Relaxed point defects in AgHg2GaS4 (I-42m)

Each is one defect in a periodic cell, named by the atoms that it adds and removes. Nearby atoms may have rearranged, and its site needn't be the most stable one. Unless it was free, the lattice is the bulk crystal's, which may come from another functional.

One Ag vacancy (Ag7Ga8Hg16S32), relaxed in r2SCAN:
63
Lattice="-11.6821 0 0 0 -11.6821 0 17.5231 17.5231 11.1238" pbc="T T T"
Ga -2.929 -8.753 0.017
Ag -5.841 -5.841 0
Ag 0 -5.841 0
Ga -8.753 -2.929 0.017
Ag -5.841 0 0
S 1.526 -1.526 1.125
S -1.526 1.526 1.125
S -4.277 -7.405 1.293
S 1.584 -7.406 1.28
S -7.405 -4.277 1.293
S -1.584 -4.276 1.28
S -4.276 -1.584 1.28
S -7.406 1.584 1.28
Hg 0.061 -2.842 2.683
Hg 2.842 -0.061 2.683
Hg -2.842 0.061 2.683
Hg -0.061 2.842 2.683
Hg -2.901 -5.843 2.808
Hg 2.901 -5.839 2.808
Hg -5.843 -2.901 2.808
Hg -5.839 2.901 2.808
S -4.498 -4.498 4.305
S 1.32 -4.466 4.279
S -1.351 -1.351 4.258
S 4.466 -1.32 4.279
S -4.466 1.32 4.279
S 1.351 1.351 4.258
S -1.32 4.466 4.279
S 4.498 4.498 4.305
Ga 0 0 5.526
Ag -2.909 -2.909 5.56
Ga 5.841 0 5.562
Ag 2.909 2.909 5.56
Ag 8.75 2.932 5.564
Ga 0 5.841 5.562
Ga 5.841 5.841 5.597
Ag 2.932 8.75 5.564
S 10.339 1.343 6.818
S 4.521 1.375 6.845
S 1.375 4.521 6.845
S 10.307 7.161 6.845
S 1.343 10.339 6.818
S 7.161 10.307 6.845
S 7.192 4.49 6.866
S 4.49 7.192 6.866
Hg 11.684 2.94 8.316
Hg 11.68 8.742 8.316
Hg 2.94 11.684 8.316
Hg 8.742 11.68 8.316
Hg 5.78 2.999 8.441
Hg 2.999 5.78 8.441
Hg 8.683 5.902 8.441
Hg 5.902 8.683 8.441
S 10.117 4.257 9.844
S 13.247 7.425 9.844
S 4.257 10.117 9.844
S 10.118 10.118 9.831
S 7.425 13.247 9.844
S 13.246 13.246 9.831
S 4.315 4.315 9.999
S 7.367 7.367 9.999
Ga 8.77 8.77 11.107
Ga 14.594 14.594 11.107

One S vacancy (Ag6Ga6Hg12S23, charge +2), relaxed in r2SCAN:
47
Lattice="2.9205 -8.7615 -5.5619 2.9205 8.7615 -5.5619 8.7615 -2.9205 5.5619" pbc="T T T"
Ag 5.827 -0.008 -11.091
Hg 5.909 -2.999 -8.362
S 7.202 -4.535 -6.857
S 4.485 -1.351 -6.931
S 10.293 -1.412 -6.844
S 4.453 4.452 -6.846
Ga 5.828 -5.842 -5.595
Ag 8.721 -2.982 -5.594
Ga 5.452 -0.382 -5.204
S 7.254 -7.079 -4.305
S 4.607 -4.393 -4.313
S 10.364 -4.448 -4.316
S 7.212 -1.357 -4.303
S 13.005 -1.339 -4.315
S 4.455 1.341 -4.261
S 10.291 1.286 -4.315
S 7.136 4.441 -4.317
S 4.506 7.166 -4.319
Hg 6.301 -9.029 -3.194
Hg 2.653 -5.374 -3.219
Hg 8.908 -5.815 -2.768
Hg 11.595 -2.836 -2.773
Hg 11.603 2.926 -2.806
Hg 8.78 5.744 -2.797
Hg 2.8 0.019 -2.705
Hg 8.732 0.039 -2.727
Hg 5.899 2.869 -2.731
Hg 5.909 -2.904 -2.639
S 10.113 -7.439 -1.26
S 7.518 -4.255 -1.291
S 4.251 -1.568 -1.275
S 10.105 -1.528 -1.241
S 1.513 1.592 -1.223
S 7.416 1.559 -1.212
S 10.132 4.266 -1.239
Ga 8.721 -8.786 -0.062
Ga 2.91 -2.956 -0.06
Ag 11.68 -5.832 -0.018
Ga 8.799 -2.896 0.028
Ag 5.824 -0.023 0.034
Ag 11.655 0.004 0.013
Ga 8.781 2.926 0.023
Ag 6.174 -5.516 0.368
S 10.116 -4.288 1.281
S 7.396 -1.598 1.283
S 10.113 1.575 1.289
Hg 8.745 -0.005 2.743

One S vacancy (Ag6Ga6Hg12S23), relaxed in r2SCAN:
47
Lattice="2.9205 -8.7615 -5.5619 2.9205 8.7615 -5.5619 8.7615 -2.9205 5.5619" pbc="T T T"
Ag 5.836 0.019 -10.953
Hg 5.973 -2.911 -8.548
Hg 8.482 0.664 -7.816
Hg 6.493 2.628 -7.819
S 10.23 -1.178 -6.951
S 7.191 -4.48 -6.888
S 4.459 -1.41 -6.92
S 4.659 4.386 -6.939
Ag 8.617 2.773 -5.801
Ag 8.836 -2.908 -5.717
Ga 5.868 -5.805 -5.567
Ga 11.678 -0.027 -5.57
Ga 5.812 5.847 -5.577
Ga 5.479 -0.35 -5.272
S 10.259 1.364 -4.366
S 7.206 4.422 -4.381
S 7.133 -7.219 -4.299
S 4.461 -4.535 -4.293
S 10.355 -4.451 -4.329
S 7.205 -1.357 -4.321
S 4.45 1.352 -4.308
S 13.106 -1.183 -4.21
S 4.657 7.284 -4.233
Hg 8.78 -5.88 -2.907
Hg 11.727 -2.793 -2.896
Hg 5.834 -3.024 -2.79
Hg 11.688 2.822 -2.775
Hg 5.887 2.918 -2.767
Hg 8.663 5.845 -2.783
Hg 2.805 -0.016 -2.697
Hg 8.788 0.035 -2.743
S 10.08 -7.414 -1.3
S 7.443 -4.311 -1.295
S 4.276 -1.594 -1.309
S 10.103 -1.594 -1.281
S 10.145 4.3 -1.296
S 1.548 1.606 -1.247
S 7.405 1.565 -1.24
Ag 11.676 0.084 -0.133
Ag 11.661 -5.901 0.003
Ga 8.749 -2.941 -0.001
Ag 5.79 -0.033 0.033
Ga 8.784 2.96 -0.028
S 10.1 1.576 1.242
S 10.098 -4.296 1.268
S 7.397 -1.602 1.271
Hg 8.743 -0.008 2.771
